Relaxed structures from a DFT study of these cases:
- tetrakis(tert-butoxo)hafnium adsorbed on hydroxylated monoclinic ZrO2(-111), with 4.5 bridging OH per nm²
- the reaction O-H* + Hf(OtBu)4 → O-Hf(OtBu)3* + tBuOH (Hf(OtBu)4 = tetrakis(tert-butoxo)hafnium) on hydroxylated monoclinic ZrO2(-111), with 4.5 bridging OH per nm²
- the reaction Hf(OtBu)4 → Hf(OtBu)3* + OtBu* (Hf(OtBu)4 = tetrakis(tert-butoxo)hafnium) on hydroxylated monoclinic ZrO2(-111), with 4.5 bridging OH per nm²

They can include metastable forms and reference structures, such as a clean host or a free molecule. Learned potentials proposed many of the starting structures, and made any amorphous part.

A slab (C16H48HfO82Zr36), relaxed in r2SCAN+rVV10 with the first 45 atoms held:
183
Lattice="11.9703 0 0 -4.9808 11.1149 0 0 0 32.5" pbc="T T F"
H 0.136 2.003 6.001
H 6.455 5.707 6.001
H 0.808 9.414 6
H 7.439 2.71 6.131
H 1.79 6.416 6.131
H -3.862 10.115 6.135
O -0.314 2.757 6.399
O 6.005 6.461 6.4
O 0.357 10.167 6.4
O 7.946 3.331 6.665
O 2.297 7.037 6.664
O -3.355 10.739 6.665
O 10.665 0.424 7.316
O 5.014 4.129 7.315
O -0.636 7.834 7.316
O 4.15 0.677 7.63
O 8.146 0.699 7.563
Zr 9.684 2.355 7.648
O -1.501 4.382 7.631
O 2.496 4.404 7.561
Zr 4.033 6.059 7.648
O -3.154 8.109 7.562
O 4.819 8.087 7.63
Zr -1.617 9.764 7.648
Zr 3.741 2.632 8.046
Zr -1.91 6.337 8.046
Zr 4.411 10.042 8.046
Zr 6.226 0.108 8.101
Zr 0.575 3.813 8.1
Zr 6.894 7.518 8.101
O 1.75 2.014 8.175
O 8.07 5.719 8.178
O 2.42 9.424 8.178
Zr 0.501 0.4 8.405
Zr 6.821 4.106 8.405
Zr 1.17 7.811 8.405
O 5.89 2.14 8.743
O 0.24 5.845 8.743
O 6.559 9.55 8.743
O -0.659 2.231 9.026
O 5.661 5.936 9.027
O 0.01 9.641 9.027
O 8.57 3.07 9.241
O 2.919 6.775 9.241
O -2.731 10.48 9.24
O 3.798 3.006 9.993
O -1.862 6.701 9.994
O 4.476 10.415 9.985
O 6.681 0.197 10.31
O 1.03 3.905 10.326
O 7.354 7.599 10.321
O 0.237 0.312 10.549
O 6.571 4.021 10.544
O 0.904 7.718 10.541
Zr 5.542 2.032 10.832
Zr -0.09 5.744 10.853
Zr 6.234 9.436 10.86
O 4.245 0.468 11.029
O -1.399 4.168 11.047
O 4.916 7.877 11.024
Zr -0.27 2.333 11.18
Zr 6.038 6.043 11.17
Zr 0.382 9.744 11.164
Zr 8.635 3.569 11.266
Zr 2.967 7.257 11.259
Zr -2.689 10.962 11.265
O 9.732 1.73 11.434
O 4.088 5.435 11.403
O -1.565 9.133 11.403
Zr 8.436 0.133 11.551
Zr 2.777 3.867 11.597
Zr -2.876 7.565 11.6
O 1.802 1.874 11.862
O 8.094 5.572 11.904
O 2.439 9.275 11.867
O 7.292 1.992 12.098
O 1.654 5.702 12.117
O -4.006 9.396 12.111
O 4.605 2.94 12.456
O -1.11 6.61 12.452
O 5.207 10.308 12.455
O -0.217 2.758 13.199
O 6.082 6.505 13.196
O 0.433 10.219 13.183
O 3.331 7.369 13.397
O -2.349 11.046 13.392
O 8.926 3.653 13.456
O 8.085 0.022 13.637
O 2.455 3.745 13.679
O -3.23 7.458 13.702
Zr 1.526 1.762 14.03
Zr 2.171 9.176 14.022
Zr 7.822 5.487 14.055
Zr 7.707 2.027 14.171
O 0.213 0.171 14.267
Zr 2.123 5.786 14.331
O 0.929 7.583 14.291
Zr -3.585 9.491 14.34
Zr 4.598 3.249 14.411
Zr -1.076 6.975 14.405
Zr 5.217 10.717 14.412
O 6.639 3.843 14.575
O 5.826 1.439 14.796
Zr -1.242 3.593 14.834
O 0.181 5.21 14.789
O 4.19 5.219 14.785
Zr 4.963 7.28 14.78
O -1.484 8.938 14.773
O 6.438 8.902 14.778
Zr -0.698 10.927 14.77
O 9.61 1.603 14.936
O 3.347 1.731 15.074
O -2.354 5.451 15.083
O 3.955 9.209 15.125
O 0.505 2.564 15.684
O 6.672 6.338 15.776
O 1.041 9.971 15.757
O 3.027 6.854 16.032
O -2.7 10.551 16.027
H 6.437 5.589 16.336
H 1.548 10.607 16.275
H 1.812 0.168 16.446
H 2.572 7.6 16.441
H 0.774 2.887 16.577
H 10.974 0.782 16.808
O 10.264 3.593 16.878
H -2.43 7.122 16.949
H 9.828 4.452 17.014
H 3.104 4.479 17.072
H 8.524 1.493 17.173
H 3.18 2.695 17.166
H 5.526 10.183 17.162
H -0.683 7.127 17.359
H 3.123 10.901 17.511
C 10.828 0.028 17.588
C 3.253 3.623 17.735
C -1.688 7.416 17.697
H -1.719 8.503 17.798
C 8.439 0.732 17.951
H 6.813 10.973 18.072
O 0.916 3.514 18.248
H 4.261 3.698 18.155
C 9.808 0.542 18.611
H 7.84 6.663 18.641
H 7.708 1.057 18.693
O -1.881 5.306 18.795
C 2.215 3.64 18.85
H 2.115 5.79 18.899
Hf -0.937 3.564 18.987
C -2.004 6.694 19.012
O 10.249 1.773 19.116
H 2.376 1.521 19.24
C 8.526 6.992 19.425
H 4.372 9.688 19.417
C 2.289 4.968 19.598
H -3.596 8.062 19.589
C 2.435 2.462 19.793
H -0.002 6.946 19.791
C 4.714 10.665 19.768
H 3.275 5.104 20.047
C -1.031 7.141 20.1
H 3.415 2.522 20.271
H 8.286 6.459 20.346
H -1.135 8.209 20.303
H 5.685 10.542 20.25
H 1.538 5.003 20.388
H 4.005 11.037 20.51
H 1.669 2.46 20.569
O -0.557 3.728 20.881
H -1.218 6.586 21.02
H 10.651 1.448 21.916
H 9.035 3.38 21.965
H 0.378 1.698 22.345
C -0.801 3.512 22.254
H 9.615 5.016 22.322
C -0.644 2.022 22.551
C 9.742 3.959 22.564
H 1.224 4.022 22.808
H 0.103 5.392 22.823
C 0.207 4.331 23.056
H 11.101 1.806 23.597
H 9.503 3.814 23.62
H 0.057 4.194 24.129

A slab (C16H48HfO82Zr36), relaxed in r2SCAN+rVV10 with the first 45 atoms held:
183
Lattice="11.9703 0 0 -4.9808 11.1149 0 0 0 32.5" pbc="T T F"
H 0.136 2.003 6.001
H 6.455 5.707 6.001
H 0.808 9.414 6
H 7.439 2.71 6.131
H 1.79 6.416 6.131
H -3.862 10.115 6.135
O -0.314 2.757 6.399
O 6.005 6.461 6.4
O 0.357 10.167 6.4
O 7.946 3.331 6.665
O 2.297 7.037 6.664
O -3.355 10.739 6.665
O 10.665 0.424 7.316
O 5.014 4.129 7.315
O -0.636 7.834 7.316
O 4.15 0.677 7.63
O 8.146 0.699 7.563
Zr 9.684 2.355 7.648
O -1.501 4.382 7.631
O 2.496 4.404 7.561
Zr 4.033 6.059 7.648
O -3.154 8.109 7.562
O 4.819 8.087 7.63
Zr -1.617 9.764 7.648
Zr 3.741 2.632 8.046
Zr -1.91 6.337 8.046
Zr 4.411 10.042 8.046
Zr 6.226 0.108 8.101
Zr 0.575 3.813 8.1
Zr 6.894 7.518 8.101
O 1.75 2.014 8.175
O 8.07 5.719 8.178
O 2.42 9.424 8.178
Zr 0.501 0.4 8.405
Zr 6.821 4.106 8.405
Zr 1.17 7.811 8.405
O 5.89 2.14 8.743
O 0.24 5.845 8.743
O 6.559 9.55 8.743
O -0.659 2.231 9.026
O 5.661 5.936 9.027
O 0.01 9.641 9.027
O 8.57 3.07 9.241
O 2.919 6.775 9.241
O -2.731 10.48 9.24
O 3.788 2.997 9.992
O -1.844 6.71 9.986
O 4.47 10.418 9.991
O 6.68 0.199 10.325
O 1.033 3.894 10.321
O 7.352 7.608 10.311
O 0.252 0.316 10.544
O 6.554 4.015 10.54
O 0.905 7.722 10.548
Zr 6.212 9.443 10.835
Zr 5.559 2.039 10.851
Zr -0.086 5.732 10.86
O 4.251 0.463 11.044
O -1.403 4.171 11.022
O 4.915 7.877 11.024
Zr -0.283 2.337 11.173
Zr 6.032 6.04 11.163
Zr 0.4 9.742 11.181
Zr 8.618 3.554 11.257
Zr 2.962 7.257 11.263
Zr -2.664 10.979 11.268
O 9.739 1.729 11.403
O 4.085 5.428 11.404
O -1.568 9.139 11.435
Zr 8.428 0.16 11.594
Zr 2.772 3.862 11.597
Zr -2.863 7.543 11.553
O 1.772 1.867 11.906
O 8.088 5.573 11.866
O 2.474 9.282 11.858
O 7.306 1.999 12.109
O 1.642 5.693 12.11
O -4.004 9.402 12.098
O 4.536 2.906 12.444
O -1.112 6.598 12.463
O 5.263 10.337 12.455
O -0.241 2.808 13.202
O 6.082 6.521 13.186
O 0.453 10.164 13.199
O 8.978 3.669 13.391
O 3.307 7.336 13.391
O -2.349 11.069 13.466
O -3.213 7.434 13.641
O 8.101 0.039 13.675
O 2.425 3.762 13.697
Zr 7.824 5.47 14.019
Zr 2.2 9.172 14.024
Zr 1.5 1.782 14.057
Zr -3.595 9.439 14.171
Zr 7.77 2.083 14.313
O 6.575 3.882 14.277
Zr 2.066 5.794 14.339
O 0.881 7.587 14.251
Zr 4.573 3.277 14.396
Zr -1.101 7.017 14.421
Zr 5.268 10.67 14.409
O 0.305 0.14 14.47
O 5.82 1.495 14.737
O 9.831 1.527 14.752
Zr -1.362 3.567 14.788
O 0.129 5.219 14.836
O 4.162 5.232 14.804
Zr 4.956 7.226 14.772
O 6.505 8.857 14.818
Zr -0.566 11.004 14.836
O -1.692 9.021 14.952
O 3.284 1.771 15.113
O -2.361 5.494 15.117
O 4.022 9.137 15.061
O 1.182 9.969 15.684
O 0.344 2.609 15.759
O 6.694 6.266 15.76
O 8.66 3.143 16.022
O 2.938 6.857 16.031
H 7.201 6.913 16.265
H 0.833 3.113 16.419
H 8.195 3.879 16.438
H 2.467 7.591 16.443
H 1.476 10.306 16.563
H 5.14 2.627 16.838
H -0.36 8.19 16.834
O -0.945 11.075 16.906
H 3.533 0.781 17.014
H 8.868 0.843 17.117
H 2.626 3.041 17.104
H 3.927 10.168 17.061
H -0.995 6.534 17.195
H -2.757 9.108 17.201
H 5.257 4.367 17.3
H -3.316 7.449 17.569
C -0.574 7.456 17.617
C 5.238 3.337 17.669
C 4.029 11.045 17.701
H 2.797 4.65 17.846
C 2.776 3.575 18.047
C -2.894 8.368 17.991
H 6.204 3.114 18.13
H 0.372 7.193 18.099
H 5.043 11.065 18.111
O 1.692 10.963 18.233
C -1.538 8.075 18.64
C 4.094 3.093 18.661
H 1.948 3.344 18.721
H -3.588 8.762 18.735
C 3.004 10.982 18.827
O 3.99 1.712 18.916
H 3.071 8.83 18.987
Hf -0.138 11.033 19.014
H 8.034 2.006 19.091
O -0.986 9.27 19.114
H -2.146 6.167 19.494
C 3.183 9.702 19.637
C 8.125 1.107 19.705
H 4.477 4.906 19.796
C -1.722 7.12 19.819
C 4.373 3.831 19.966
H 4.173 9.664 20.097
H 9.105 1.125 20.188
H -0.759 6.931 20.298
H 5.296 3.455 20.413
H 2.43 9.65 20.425
H 7.355 1.119 20.478
H -2.389 7.566 20.558
H 3.559 3.664 20.673
O 0.279 11.112 20.906
H -1.894 10.051 21.999
H -0.534 8.935 22.136
H 3.477 1.428 22.192
C 0.018 11.017 22.289
C -0.955 9.864 22.523
H 5.088 2.041 22.585
H 1.763 9.803 22.696
H 7.032 0.433 22.806
C 4.388 1.221 22.755
C 1.333 10.753 23.019
H -1.167 9.74 23.588
H 4.144 1.187 23.819
H 1.176 10.71 24.098

A slab (C16H48HfO82Zr36), relaxed in r2SCAN+rVV10 with the first 45 atoms held:
183
Lattice="11.9703 0 0 -4.9808 11.1149 0 0 0 32.5" pbc="T T F"
H 0.136 2.003 6.001
H 6.455 5.707 6.001
H 0.808 9.414 6
H 7.439 2.71 6.131
H 1.79 6.416 6.131
H -3.862 10.115 6.135
O -0.314 2.757 6.399
O 6.005 6.461 6.4
O 0.357 10.167 6.4
O 7.946 3.331 6.665
O 2.297 7.037 6.664
O -3.355 10.739 6.665
O 10.665 0.424 7.316
O 5.014 4.129 7.315
O -0.636 7.834 7.316
O 4.15 0.677 7.63
O 8.146 0.699 7.563
Zr 9.684 2.355 7.648
O -1.501 4.382 7.631
O 2.496 4.404 7.561
Zr 4.033 6.059 7.648
O -3.154 8.109 7.562
O 4.819 8.087 7.63
Zr -1.617 9.764 7.648
Zr 3.741 2.632 8.046
Zr -1.91 6.337 8.046
Zr 4.411 10.042 8.046
Zr 6.226 0.108 8.101
Zr 0.575 3.813 8.1
Zr 6.894 7.518 8.101
O 1.75 2.014 8.175
O 8.07 5.719 8.178
O 2.42 9.424 8.178
Zr 0.501 0.4 8.405
Zr 6.821 4.106 8.405
Zr 1.17 7.811 8.405
O 5.89 2.14 8.743
O 0.24 5.845 8.743
O 6.559 9.55 8.743
O -0.659 2.231 9.026
O 5.661 5.936 9.027
O 0.01 9.641 9.027
O 8.57 3.07 9.241
O 2.919 6.775 9.241
O -2.731 10.48 9.24
O 3.803 3.016 9.995
O -1.847 6.739 9.97
O 4.462 10.415 9.988
O 6.686 0.185 10.326
O 1.037 3.898 10.311
O 7.341 7.612 10.312
O 0.247 0.322 10.542
O 6.554 4.014 10.547
O 0.919 7.728 10.549
Zr -0.088 5.734 10.835
Zr 6.228 9.446 10.842
Zr 5.554 2.036 10.864
O 4.25 0.465 11.009
O -1.406 4.167 10.993
O 4.916 7.875 11.05
Zr -0.282 2.343 11.157
Zr 8.619 3.552 11.247
Zr 6.039 6.045 11.179
Zr 0.395 9.742 11.184
Zr 2.973 7.249 11.284
Zr -2.674 10.976 11.252
O 9.738 1.724 11.406
O 4.095 5.432 11.428
O -1.551 9.142 11.428
Zr 8.421 0.159 11.585
Zr 2.783 3.867 11.585
Zr -2.882 7.576 11.555
O 8.101 5.582 11.839
O 1.79 1.89 11.881
O 2.472 9.26 11.915
O 7.298 1.987 12.111
O 1.648 5.695 12.097
O -3.993 9.418 12.098
O -1.161 6.565 12.392
O 5.22 10.327 12.427
O 4.545 2.893 12.487
O -0.221 2.83 13.175
O 6.079 6.48 13.218
O 0.469 10.289 13.197
O 8.982 3.641 13.379
O -2.296 11.071 13.383
O 3.372 7.297 13.511
O 8.093 0.049 13.694
O 2.518 3.828 13.697
O -3.207 7.459 13.66
Zr 1.528 1.794 14.014
Zr 7.875 5.444 13.981
O 0.865 7.618 14.045
Zr 2.214 9.161 14.046
O 6.545 3.854 14.23
O 0.289 0.186 14.29
Zr 7.74 2.077 14.319
Zr 2.013 5.809 14.334
Zr -1.101 6.977 14.32
Zr -3.493 9.513 14.298
Zr 5.267 10.695 14.362
Zr 4.571 3.308 14.452
O 0.118 5.222 14.718
O 6.506 8.9 14.735
O 9.848 1.526 14.798
Zr -1.338 3.535 14.775
O -1.467 8.941 14.775
Zr -0.663 10.969 14.773
O 5.82 1.51 14.911
Zr 5.109 7.342 14.87
O 3.336 1.779 15.079
O -2.327 5.447 15.086
O 4.013 9.203 15.112
O 3.93 5.256 15.383
O 6.814 6.159 15.606
O 0.512 2.651 15.67
O 1.047 9.921 15.775
O 8.609 3.13 16.002
O -2.612 10.58 16.019
O 2.334 7.061 16.128
H 1.005 3.278 16.245
H 1.921 0.224 16.412
H 8.166 3.877 16.416
H 1.664 7.69 16.42
H 1.565 10.494 16.351
H 6.589 5.838 16.482
H 7.564 8.346 16.619
H -1.256 4.255 17.002
H -0.451 6.332 17.063
O 5.068 7.164 17.094
H 5.772 9.868 17.176
H 6.314 2.714 17.311
H 3.958 1.885 17.449
O 1.602 4.645 17.423
Hf 3.348 5.801 17.56
C 7.427 7.948 17.617
H 7.922 6.977 17.679
H -0.45 2.831 17.762
C -0.733 3.873 17.885
C 5.943 7.894 18.014
C -0.114 6.219 18.098
C 5.437 9.336 18.071
H 4.352 9.365 18.098
O 4.459 4.365 18.244
C 0.436 4.796 18.252
H 0.639 6.969 18.308
H 7.925 8.62 18.32
C 6.325 2.897 18.388
C 3.976 2.04 18.53
H 6.985 3.744 18.597
H -1.484 3.934 18.676
H -0.974 6.392 18.749
H 2.959 2.274 18.847
H 6.746 2.013 18.874
C 4.914 3.192 18.885
H 5.84 9.866 18.937
H 4.294 1.113 19.014
O 2.799 6.847 19.147
H 6.396 6.195 19.246
C 5.925 7.174 19.357
H 2.792 9.477 19.601
H 1.04 3.332 19.697
C 0.825 4.403 19.679
H 4.917 7.017 19.713
H 0.607 8.348 19.905
H 1.716 4.935 19.996
H 6.487 7.743 20.101
C 4.912 3.435 20.392
H 0.018 4.597 20.389
C 2.543 7.487 20.406
C 3.167 8.883 20.437
H 4.251 8.857 20.388
H 5.561 4.277 20.641
H 0.499 6.744 20.647
H 3.901 3.669 20.73
C 1.044 7.683 20.651
H 5.264 2.552 20.93
H 4.177 6.449 21.422
H 2.882 9.385 21.363
H 2.601 5.682 21.625
C 3.113 6.641 21.551
H 0.911 8.146 21.631
H 2.977 7.166 22.498

A slab (C16H48HfO82Zr36), relaxed in r2SCAN+rVV10 with the first 45 atoms held:
183
Lattice="11.9703 0 0 -4.9808 11.1149 0 0 0 32.5" pbc="T T F"
H 0.136 2.003 6.001
H 6.455 5.707 6.001
H 0.808 9.414 6
H 7.439 2.71 6.131
H 1.79 6.416 6.131
H -3.862 10.115 6.135
O -0.314 2.757 6.399
O 6.005 6.461 6.4
O 0.357 10.167 6.4
O 7.946 3.331 6.665
O 2.297 7.037 6.664
O -3.355 10.739 6.665
O 10.665 0.424 7.316
O 5.014 4.129 7.315
O -0.636 7.834 7.316
O 4.15 0.677 7.63
O 8.146 0.699 7.563
Zr 9.684 2.355 7.648
O -1.501 4.382 7.631
O 2.496 4.404 7.561
Zr 4.033 6.059 7.648
O -3.154 8.109 7.562
O 4.819 8.087 7.63
Zr -1.617 9.764 7.648
Zr 3.741 2.632 8.046
Zr -1.91 6.337 8.046
Zr 4.411 10.042 8.046
Zr 6.226 0.108 8.101
Zr 0.575 3.813 8.1
Zr 6.894 7.518 8.101
O 1.75 2.014 8.175
O 8.07 5.719 8.178
O 2.42 9.424 8.178
Zr 0.501 0.4 8.405
Zr 6.821 4.106 8.405
Zr 1.17 7.811 8.405
O 5.89 2.14 8.743
O 0.24 5.845 8.743
O 6.559 9.55 8.743
O -0.659 2.231 9.026
O 5.661 5.936 9.027
O 0.01 9.641 9.027
O 8.57 3.07 9.241
O 2.919 6.775 9.241
O -2.731 10.48 9.24
O 3.802 3.017 9.988
O -1.849 6.727 9.979
O 4.466 10.417 9.986
O 6.684 0.192 10.317
O 1.035 3.899 10.312
O 7.348 7.61 10.32
O 0.243 0.318 10.542
O 6.555 4.018 10.548
O 0.915 7.725 10.548
Zr -0.092 5.737 10.838
Zr 6.23 9.446 10.846
Zr 5.561 2.034 10.854
O 4.245 0.467 11.002
O -1.404 4.166 11.005
O 4.917 7.875 11.038
Zr -0.285 2.342 11.166
Zr 6.04 6.049 11.194
Zr 0.389 9.749 11.172
Zr 8.616 3.554 11.254
Zr 2.977 7.259 11.275
Zr -2.677 10.973 11.253
O 9.741 1.728 11.408
O 4.093 5.432 11.441
O -1.553 9.14 11.423
Zr 8.425 0.165 11.578
Zr 2.78 3.855 11.571
Zr -2.875 7.57 11.572
O 1.775 1.88 11.881
O 8.105 5.579 11.855
O 2.458 9.276 11.884
O 7.3 1.99 12.104
O 1.655 5.695 12.099
O -3.989 9.414 12.103
O -1.131 6.571 12.418
O 5.214 10.321 12.43
O 4.532 2.882 12.461
O -0.225 2.826 13.198
O 6.099 6.509 13.226
O 0.456 10.285 13.19
O 8.988 3.644 13.388
O -2.303 11.087 13.389
O 3.352 7.352 13.474
O 8.088 0.055 13.677
O 2.465 3.772 13.677
O -3.199 7.45 13.671
Zr 1.523 1.78 14.022
Zr 7.865 5.457 13.997
Zr 2.208 9.19 14.011
O 0.896 7.6 14.139
O 6.558 3.852 14.195
O 0.276 0.176 14.278
Zr 7.735 2.076 14.326
Zr 2.083 5.779 14.271
Zr -3.513 9.502 14.296
Zr 4.576 3.311 14.408
Zr -1.079 6.972 14.358
Zr 5.258 10.683 14.374
O -1.47 8.945 14.747
O 6.504 8.889 14.741
O 9.825 1.522 14.8
Zr -1.355 3.535 14.783
O 0.179 5.192 14.801
Zr -0.67 10.973 14.775
O 5.818 1.503 14.895
Zr 5.063 7.312 14.893
O 4.056 5.28 15.031
O 3.319 1.785 15.107
O -2.321 5.441 15.097
O 3.982 9.201 15.1
O 6.763 6.161 15.641
O 0.396 2.549 15.755
O 1.041 9.904 15.755
O 8.603 3.135 16.029
O -2.629 10.556 16.027
H 1.642 7.587 16.146
O 2.402 6.981 16.172
H 1.888 0.192 16.419
H 0.913 3.075 16.374
H 8.141 3.882 16.425
H 1.563 10.365 16.421
H 6.817 6.081 16.593
H -0.185 6.928 16.568
H 7.673 8.096 16.666
H 6.215 10.1 16.861
H 5.318 4.428 17.068
H 2.879 3.833 17.188
O 5.012 7.54 17.184
H 0.003 4.642 17.34
H -1.8 7.106 17.316
C -0.727 7.247 17.465
H -0.523 8.305 17.625
C 7.43 7.972 17.717
C 5.741 9.791 17.797
H 4.678 10.019 17.777
H 5.713 2.898 17.902
C 5.46 3.952 18.044
H 7.698 6.957 18.031
C 5.96 8.29 18.015
H 3.21 2.336 18.072
Hf 3.048 7.042 18.149
C 3.021 3.406 18.188
H -1.562 4.735 18.172
C -0.487 4.904 18.279
H 8.054 8.657 18.294
H 6.302 4.443 18.541
C -0.179 6.368 18.591
H 6.212 10.369 18.595
H 1.239 10.938 18.564
O 1.215 6.539 18.655
H 2.105 3.553 18.762
C 4.186 4.117 18.878
O 2.885 8.848 18.889
O 3.885 5.492 18.98
H -0.108 4.255 19.071
H 0.363 9.515 19.154
H 8.531 0.292 19.285
C 1.064 10.3 19.435
C 5.774 7.919 19.492
H 5.911 6.847 19.633
H -1.89 6.577 19.905
C -0.813 6.758 19.925
H 4.797 8.203 19.877
C 2.381 9.692 19.913
H -0.647 7.814 20.141
H 6.52 8.448 20.089
C 3.384 10.812 20.185
H 0.61 10.914 20.216
H 4.636 2.497 20.252
C 4.39 3.561 20.283
H 4.342 10.406 20.512
H -0.375 6.166 20.731
H 5.203 4.093 20.78
H 3.481 3.694 20.872
H 7.987 0.359 20.968
H 1.492 8.029 20.969
C 2.164 8.862 21.178
H 3.116 8.456 21.529
H 1.737 9.468 21.979

A slab (C16H48HfO82Zr36), relaxed in r2SCAN+rVV10 with the first 45 atoms held:
183
Lattice="11.9703 0 0 -4.9808 11.1149 0 0 0 32.5" pbc="T T F"
H 0.136 2.003 6.001
H 6.455 5.707 6.001
H 0.808 9.414 6
H 7.439 2.71 6.131
H 1.79 6.416 6.131
H -3.862 10.115 6.135
O -0.314 2.757 6.399
O 6.005 6.461 6.4
O 0.357 10.167 6.4
O 7.946 3.331 6.665
O 2.297 7.037 6.664
O -3.355 10.739 6.665
O 10.665 0.424 7.316
O 5.014 4.129 7.315
O -0.636 7.834 7.316
O 4.15 0.677 7.63
O 8.146 0.699 7.563
Zr 9.684 2.355 7.648
O -1.501 4.382 7.631
O 2.496 4.404 7.561
Zr 4.033 6.059 7.648
O -3.154 8.109 7.562
O 4.819 8.087 7.63
Zr -1.617 9.764 7.648
Zr 3.741 2.632 8.046
Zr -1.91 6.337 8.046
Zr 4.411 10.042 8.046
Zr 6.226 0.108 8.101
Zr 0.575 3.813 8.1
Zr 6.894 7.518 8.101
O 1.75 2.014 8.175
O 8.07 5.719 8.178
O 2.42 9.424 8.178
Zr 0.501 0.4 8.405
Zr 6.821 4.106 8.405
Zr 1.17 7.811 8.405
O 5.89 2.14 8.743
O 0.24 5.845 8.743
O 6.559 9.55 8.743
O -0.659 2.231 9.026
O 5.661 5.936 9.027
O 0.01 9.641 9.027
O 8.57 3.07 9.241
O 2.919 6.775 9.241
O -2.731 10.48 9.24
O 3.787 2.997 9.991
O -1.844 6.713 9.984
O 4.469 10.418 9.989
O 6.678 0.198 10.324
O 1.033 3.892 10.321
O 7.351 7.608 10.31
O 0.252 0.316 10.545
O 6.554 4.015 10.54
O 0.906 7.723 10.548
Zr 6.215 9.444 10.835
Zr 5.558 2.038 10.85
Zr -0.086 5.731 10.855
O -1.403 4.17 11.02
O 4.916 7.877 11.026
O 4.25 0.462 11.052
Zr -0.284 2.336 11.174
Zr 6.031 6.04 11.163
Zr 0.402 9.741 11.181
Zr 8.618 3.555 11.257
Zr 2.961 7.262 11.264
Zr -2.665 10.974 11.273
O 9.739 1.729 11.405
O 4.084 5.43 11.406
O -1.565 9.137 11.438
Zr -2.868 7.547 11.55
Zr 8.425 0.159 11.591
Zr 2.771 3.865 11.594
O 1.773 1.862 11.911
O 8.089 5.574 11.866
O 2.472 9.283 11.862
O 7.305 1.999 12.106
O 1.64 5.696 12.108
O -4.003 9.403 12.103
O 4.534 2.91 12.44
O 5.256 10.339 12.445
O -1.115 6.594 12.453
O -0.245 2.812 13.205
O 6.084 6.516 13.186
O 0.458 10.164 13.201
O 8.982 3.667 13.393
O 3.308 7.341 13.393
O -2.34 11.055 13.482
O -3.209 7.44 13.636
O 8.102 0.043 13.674
O 2.422 3.769 13.692
Zr 7.826 5.471 14.02
Zr 2.196 9.175 14.04
Zr 1.496 1.782 14.055
O 0.882 7.581 14.242
Zr -3.591 9.436 14.195
Zr 7.772 2.085 14.316
O 6.576 3.883 14.273
Zr 2.068 5.795 14.337
O 0.297 0.145 14.439
Zr 4.572 3.284 14.388
Zr -1.101 7.016 14.403
Zr 5.265 10.672 14.397
O 5.818 1.5 14.724
O 9.829 1.524 14.775
Zr -1.364 3.566 14.797
O 4.162 5.236 14.806
Zr 4.96 7.232 14.767
O 6.497 8.855 14.792
Zr -0.552 11.007 14.832
O 0.132 5.223 14.856
O -1.691 8.991 15.003
O 3.279 1.787 15.106
O -2.356 5.499 15.116
O 4.025 9.144 15.061
O 1.162 9.963 15.689
O 0.351 2.607 15.765
O 6.702 6.266 15.756
O 8.653 3.15 16.024
O 2.94 6.862 16.031
H 7.23 6.859 16.304
H 0.846 3.153 16.385
H 8.192 3.889 16.438
H 2.472 7.589 16.459
H 1.326 10.16 16.65
H -3.124 10.052 16.747
O 4.069 0.074 16.892
H 3.523 0.872 16.896
H 5.159 2.566 16.868
H 8.555 0.346 17.201
H 2.635 2.956 17.186
H 5.281 4.334 17.215
H 3.65 9.685 17.242
H 7.15 9.824 17.29
H -2.643 7.744 17.474
C 5.276 3.329 17.648
C -3.825 10.168 17.582
H 1.1 0.119 17.82
H 2.828 4.626 17.772
C 3.717 10.588 17.847
H 6.253 3.144 18.101
C 2.819 3.574 18.071
H 7.74 7.472 18.255
O 1.371 10.546 18.339
H 4.722 10.647 18.276
C -3.223 7.879 18.392
C 4.159 3.161 18.684
H 2.013 3.408 18.79
C -3.279 9.362 18.764
C 2.669 10.577 18.954
H 7.707 1.61 19.146
O 4.079 1.806 19.064
O -1.983 9.789 19.083
Hf -0.459 11.022 19.076
H -2.739 7.313 19.189
H 2.74 8.433 19.192
H 4.553 5.061 19.655
C 7.803 0.732 19.789
H 6.763 9.247 19.769
C 2.831 9.328 19.813
C 4.459 4.005 19.918
C -4.183 9.565 19.98
H 8.789 0.764 20.259
H 3.808 9.31 20.302
H -4.196 10.621 20.258
H 5.391 3.671 20.378
H 7.044 0.776 20.57
H 2.057 9.301 20.58
H 3.658 3.897 20.651
H -3.805 8.992 20.828
O -0.033 10.837 20.963
H 3.941 1.794 22.217
H -2.373 10.776 22.209
H -1.552 9.217 22.356
C -0.224 10.917 22.357
H 5.686 1.751 22.501
C -1.553 10.252 22.703
C 4.736 1.276 22.756
H 0.942 9.141 22.761
H 1.882 10.642 22.776
C 0.927 10.193 23.053
H 4.568 1.391 23.829
H -1.73 10.263 23.781
H 0.821 10.249 24.138
